Relaxed structures: Immm LiC(101) on I-42d CuInSe2(110)

6 cells of LiC(101) on 2 of CuInSe2(110), with [11-1] along [1-10]; the film is strained by +4.2% and −1.6% in the plane and −0.4% along its normal. The learned potential PET-MAD placed the film on the substrate, for up to three pairs of terminations. DFT then relaxed up to 6 Å on each side of the interface, with the rest of the substrate held and the rest of the film rigid, and the same atoms of each slab alone.

The interface (84 C, 22 Cu, 22 In, 84 Li and 44 Se atoms), relaxed in r2SCAN+rVV10:
256
Lattice="4.7131 6.689 0 -9.4933 6.689 0 0 0 56" pbc="T T F"
Se -6.941 7.616 6.992
Se 0.162 7.616 6.992
Se -2.388 4.078 7.159
Se -4.778 10.767 7.159
In -9.012 6.515 7.863
In -1.908 6.515 7.863
Cu -6.826 9.763 7.88
Cu 0.277 9.763 7.88
Cu -6.184 6.815 9.101
Cu 0.919 6.815 9.101
Se -5.91 4.343 9.204
Se 1.193 4.343 9.204
In -1.187 3.265 9.306
In -3.577 9.954 9.306
Se -3.761 7.378 9.436
Se 3.342 7.378 9.436
Se -7.209 7.451 11.205
Se -0.106 7.451 11.205
In -4.744 3.377 11.328
In 2.359 3.377 11.328
Cu -2.399 6.683 11.312
Cu 4.705 6.683 11.312
Se -2.302 4.273 11.462
Se -4.692 10.962 11.462
Se -1.115 0.937 13.253
Se -3.506 7.626 13.253
Cu -1.195 3.345 13.376
In -5.942 6.689 13.376
In 1.161 6.689 13.376
Cu -3.585 10.034 13.376
Se 1.099 4.08 13.5
Se -1.291 10.769 13.5
Se -2.453 4.08 15.298
Se -4.843 10.769 15.298
In 0 0 15.422
Cu -4.747 3.344 15.422
Cu 2.357 3.344 15.422
In -2.39 6.689 15.422
Se -7.057 7.626 15.546
Se 0.046 7.626 15.546
Se -5.862 4.282 17.344
Se 1.241 4.282 17.344
In -1.195 3.345 17.468
Cu -5.942 6.689 17.468
Cu 1.161 6.689 17.468
In -3.585 10.034 17.468
Se -3.648 7.424 17.591
Se 3.455 7.424 17.591
Se -7.199 7.424 19.39
Se -0.096 7.424 19.39
Cu 0 0 19.513
In -4.747 3.344 19.513
In 2.357 3.344 19.513
Cu -2.39 6.689 19.513
Se -2.31 4.282 19.637
Se -4.701 10.971 19.637
Se -1.115 0.937 21.435
Se -3.506 7.626 21.435
Cu -1.195 3.345 21.559
In -5.942 6.689 21.559
In 1.161 6.689 21.559
Cu -3.585 10.034 21.559
Se 1.099 4.08 21.683
Se -1.291 10.769 21.683
Se -4.902 10.789 23.431
Se -2.438 4.076 23.456
In -0.018 0.015 23.616
In -2.393 6.688 23.631
Cu 0 9.989 23.575
Cu 2.296 3.394 23.666
Se 0.055 7.596 23.738
Se -7.089 7.676 23.688
Se -5.874 4.358 25.398
In -3.545 10.031 25.499
In -1.175 3.345 25.621
Cu -5.938 6.768 25.57
Se 1.268 4.292 25.66
Cu 1.02 6.709 25.772
Se 3.364 7.417 25.782
Se -3.647 7.457 25.801
Cu -9.124 6.508 27.059
In -0.145 10.036 27.546
Se -2.467 4.384 27.594
Se -7.019 7.269 27.634
In -6.937 9.816 27.617
Se -0.201 7.485 27.657
Se -4.551 10.909 27.758
Cu -2.572 6.838 28.005
Li -3.168 9.119 29.162
C -1.119 10.383 29.555
Li -6.181 6.017 29.71
C -3.502 6.945 29.669
C 2.293 3.434 29.8
Li -1.365 5.066 29.807
Li 1.009 8.277 29.815
Li 0.66 1.91 30.096
Li 3.132 5.494 30.255
C -1.709 10.279 30.654
C -2.32 3.103 30.813
C -1.07 3.058 30.848
C -4.131 6.832 30.755
C 0.064 6.401 30.901
C -9.247 6.526 30.884
C 1.312 6.478 30.94
C -8.003 6.673 30.893
C -6.797 9.95 30.967
Li -4.097 4.319 31.286
Li -1.828 7.38 31.381
Li 0.705 4.266 31.536
Li -6.221 7.823 31.539
Li -3.546 11.257 31.497
Li 3.097 7.623 31.606
Li -1.682 3.339 33.048
Li -4.1 6.716 32.966
Li -1.681 10.015 32.959
Li -8.768 6.732 33.109
Li 0.69 6.677 33.101
Li -6.445 10.054 33.086
C -4.676 4.457 33.601
C -2.321 7.793 33.61
C -3.43 4.501 33.681
C -1.074 7.836 33.692
C -4.668 11.147 33.711
C -3.42 11.108 33.703
C -1.037 1.094 33.798
C 0.061 4.44 33.773
C 1.309 4.447 33.798
C -7.032 7.824 33.785
C -5.784 7.824 33.756
C 2.428 7.811 33.799
Li -6.396 5.557 34.414
Li -1.691 5.563 34.419
Li 3.068 5.56 34.449
Li -4.032 8.905 34.42
Li 0.67 8.923 34.417
Li 0.701 2.23 34.467
Li -1.668 1.254 35.994
Li -4.047 4.599 35.994
Li 0.688 4.599 35.994
Li -6.426 7.943 35.994
Li -1.691 7.943 35.994
Li -4.07 11.288 35.994
C 1.31 2.278 36.699
C 0.077 2.452 36.694
C -5.805 5.622 36.699
C -1.069 5.622 36.699
C 3.666 5.622 36.699
C -7.037 5.797 36.694
C -2.302 5.797 36.694
C 2.433 5.797 36.694
C -3.448 8.967 36.699
C 1.288 8.967 36.699
C -4.681 9.142 36.694
C 0.055 9.142 36.694
Li -1.675 3.473 37.4
Li -8.79 6.817 37.4
Li -4.054 6.817 37.4
Li 0.681 6.817 37.4
Li -6.433 10.162 37.4
Li -1.698 10.162 37.4
Li 0.695 2.517 38.956
Li -6.419 5.862 38.956
Li -1.684 5.862 38.956
Li 3.052 5.862 38.956
Li -4.063 9.206 38.956
Li 0.673 9.206 38.956
C 0.084 0.371 39.655
C -1.062 3.541 39.661
C -2.295 3.716 39.655
C 2.44 3.716 39.655
C -8.177 6.885 39.661
C -3.441 6.885 39.661
C 1.294 6.885 39.661
C -4.674 7.06 39.655
C 0.061 7.06 39.655
C -5.82 10.23 39.661
C -1.084 10.23 39.661
C -2.317 10.405 39.655
Li -1.668 1.391 40.361
Li -4.047 4.736 40.361
Li 0.688 4.736 40.361
Li -6.426 8.08 40.361
Li -1.691 8.08 40.361
Li -4.07 11.425 40.361
Li -1.677 3.78 41.917
Li -8.791 7.125 41.917
Li -4.056 7.125 41.917
Li 0.68 7.125 41.917
Li -6.435 10.469 41.917
Li -1.699 10.469 41.917
C -1.055 1.459 42.622
C -2.288 1.634 42.617
C -3.434 4.804 42.622
C 1.301 4.804 42.622
C -4.667 4.979 42.617
C 0.068 4.979 42.617
C -5.813 8.148 42.622
C -1.077 8.148 42.622
C -7.046 8.323 42.617
C -2.311 8.323 42.617
C -3.456 11.493 42.622
C -4.689 11.668 42.617
Li 0.695 2.654 43.323
Li -6.419 5.999 43.323
Li -1.684 5.999 43.323
Li 3.052 5.999 43.323
Li -4.063 9.344 43.323
Li 0.673 9.344 43.323
Li -1.697 1.684 44.873
Li -4.076 5.028 44.873
Li 0.66 5.028 44.873
Li -6.455 8.373 44.873
Li -1.719 8.373 44.873
Li -4.098 11.717 44.873
C -3.445 2.783 45.575
C 0.044 2.802 45.565
C 1.29 2.783 45.575
C -7.071 6.146 45.565
C -5.824 6.128 45.575
C -2.335 6.146 45.565
C -1.089 6.128 45.575
C 2.4 6.146 45.565
C 3.647 6.128 45.575
C -4.714 9.491 45.565
C -3.467 9.472 45.575
C 0.021 9.491 45.565
Li -1.698 3.914 46.279
Li -8.812 7.259 46.279
Li -4.077 7.259 46.279
Li 0.659 7.259 46.279
Li -6.456 10.604 46.279
Li -1.72 10.604 46.279
Li -4.074 2.933 47.851
Li 0.662 2.933 47.851
Li -6.453 6.277 47.851
Li -1.717 6.277 47.851
Li 3.018 6.277 47.851
Li -4.096 9.622 47.851
C 0.045 0.732 48.543
C -2.334 4.077 48.543
C -1.087 4.064 48.538
C 2.401 4.077 48.543
C -8.201 7.409 48.538
C -4.713 7.421 48.543
C -3.465 7.409 48.538
C 0.022 7.421 48.543
C 1.27 7.409 48.538
C -5.844 10.753 48.538
C -2.357 10.766 48.543
C -1.109 10.753 48.538
Li -1.703 1.908 49.029
Li -4.082 5.253 49.029
Li 0.654 5.253 49.029
Li -6.461 8.597 49.029
Li -1.725 8.597 49.029
Li -4.104 11.942 49.029

The strained slab of Immm LiC(101) alone (84 C and 84 Li atoms), relaxed in r2SCAN+rVV10:
168
Lattice="4.7131 6.689 0 -9.4933 6.689 0 0 0 32" pbc="T T F"
Li 0.713 2.046 6.628
Li -6.402 5.39 6.629
Li -1.666 5.391 6.628
Li 3.07 5.39 6.629
Li -4.045 8.735 6.629
Li 0.691 8.735 6.628
C -2.282 3.213 7.115
C -1.034 3.205 7.109
C -8.148 6.55 7.11
C -4.661 6.557 7.114
C -3.413 6.551 7.11
C 0.074 6.556 7.114
C 1.323 6.55 7.11
C -7.04 9.901 7.114
C -5.791 9.895 7.11
C -2.305 9.902 7.115
C -1.056 9.894 7.109
C -4.683 13.246 7.115
Li -4.028 4.329 7.812
Li 0.707 4.329 7.812
Li -6.407 7.674 7.812
Li -1.671 7.674 7.812
Li 3.064 7.674 7.812
Li -4.05 11.018 7.812
Li -1.659 3.356 9.386
Li -8.773 6.7 9.386
Li -4.038 6.7 9.386
Li 0.698 6.7 9.386
Li -6.417 10.045 9.386
Li -1.681 10.045 9.386
C -1.025 1.121 10.082
C -4.653 4.472 10.076
C -3.404 4.467 10.082
C 0.083 4.471 10.076
C 1.332 4.467 10.082
C -7.032 7.818 10.077
C -5.783 7.81 10.082
C -2.296 7.818 10.077
C -1.047 7.81 10.082
C 2.439 7.818 10.077
C -4.675 11.161 10.076
C -3.426 11.156 10.082
Li 0.715 2.231 10.78
Li -6.399 5.575 10.779
Li -1.663 5.575 10.779
Li 3.072 5.575 10.779
Li -4.042 8.92 10.779
Li 0.693 8.92 10.779
Li -1.667 1.268 12.337
Li -4.046 4.613 12.337
Li 0.69 4.613 12.337
Li -6.425 7.957 12.337
Li -1.689 7.957 12.337
Li -4.068 11.302 12.337
C 1.311 2.292 13.043
C 0.078 2.466 13.037
C -5.803 5.636 13.043
C -1.068 5.636 13.043
C 3.668 5.636 13.043
C -7.036 5.811 13.037
C -2.301 5.811 13.037
C 2.435 5.811 13.037
C -3.447 8.981 13.043
C 1.289 8.981 13.043
C -4.68 9.155 13.037
C 0.056 9.155 13.037
Li -1.674 3.487 13.743
Li -8.789 6.831 13.743
Li -4.053 6.831 13.743
Li 0.682 6.831 13.743
Li -6.432 10.176 13.743
Li -1.696 10.176 13.743
Li 0.697 2.531 15.299
Li -6.418 5.876 15.299
Li -1.682 5.876 15.299
Li 3.053 5.876 15.299
Li -4.061 9.22 15.299
Li 0.674 9.22 15.299
C 0.085 0.385 15.999
C -1.061 3.555 16.004
C -2.294 3.73 15.999
C 2.442 3.73 15.999
C -8.175 6.899 16.004
C -3.44 6.899 16.004
C 1.296 6.899 16.004
C -4.673 7.074 15.999
C 0.063 7.074 15.999
C -5.819 10.244 16.004
C -1.083 10.244 16.004
C -2.316 10.419 15.999
Li -1.667 1.405 16.705
Li -4.046 4.75 16.705
Li 0.689 4.75 16.705
Li -6.425 8.094 16.705
Li -1.689 8.094 16.705
Li -4.068 11.439 16.705
Li -1.675 3.794 18.26
Li -8.79 7.139 18.26
Li -4.054 7.139 18.26
Li 0.681 7.139 18.26
Li -6.433 10.483 18.26
Li -1.698 10.483 18.26
C -1.054 1.473 18.965
C -2.287 1.648 18.96
C -3.433 4.818 18.965
C 1.303 4.818 18.965
C -4.666 4.993 18.96
C 0.07 4.993 18.96
C -5.812 8.162 18.965
C -1.076 8.162 18.965
C -7.045 8.337 18.96
C -2.309 8.337 18.96
C -3.455 11.507 18.965
C -4.688 11.682 18.96
Li 0.696 2.668 19.666
Li -6.418 6.013 19.666
Li -1.683 6.013 19.666
Li 3.053 6.013 19.666
Li -4.062 9.357 19.666
Li 0.674 9.357 19.666
Li -1.696 1.698 21.217
Li -4.074 5.042 21.217
Li 0.661 5.042 21.217
Li -6.453 8.387 21.217
Li -1.718 8.387 21.217
Li -4.097 11.731 21.217
C -3.444 2.797 21.919
C 0.045 2.816 21.908
C 1.292 2.797 21.919
C -5.823 6.142 21.919
C -1.087 6.142 21.919
C 3.648 6.142 21.919
C -7.069 6.16 21.908
C -2.334 6.16 21.908
C 2.402 6.16 21.908
C -4.713 9.505 21.908
C -3.466 9.486 21.919
C 0.023 9.505 21.908
Li -1.697 3.928 22.622
Li -8.811 7.273 22.622
Li -4.075 7.273 22.622
Li 0.66 7.273 22.622
Li -6.454 10.617 22.622
Li -1.719 10.617 22.622
Li -4.073 2.947 24.195
Li 0.663 2.947 24.195
Li -6.452 6.292 24.195
Li -1.716 6.292 24.195
Li 3.019 6.291 24.195
Li -4.095 9.636 24.195
C 0.046 0.746 24.886
C -2.333 4.091 24.886
C -1.085 4.078 24.881
C 2.403 4.091 24.886
C -8.2 7.423 24.881
C -4.712 7.435 24.886
C -3.464 7.423 24.881
C 0.024 7.435 24.886
C 1.271 7.423 24.881
C -5.843 10.767 24.881
C -2.355 10.78 24.886
C -1.108 10.767 24.881
Li -1.702 1.922 25.372
Li -4.08 5.267 25.372
Li 0.655 5.267 25.372
Li -6.459 8.611 25.372
Li -1.724 8.611 25.372
Li -4.103 11.956 25.372
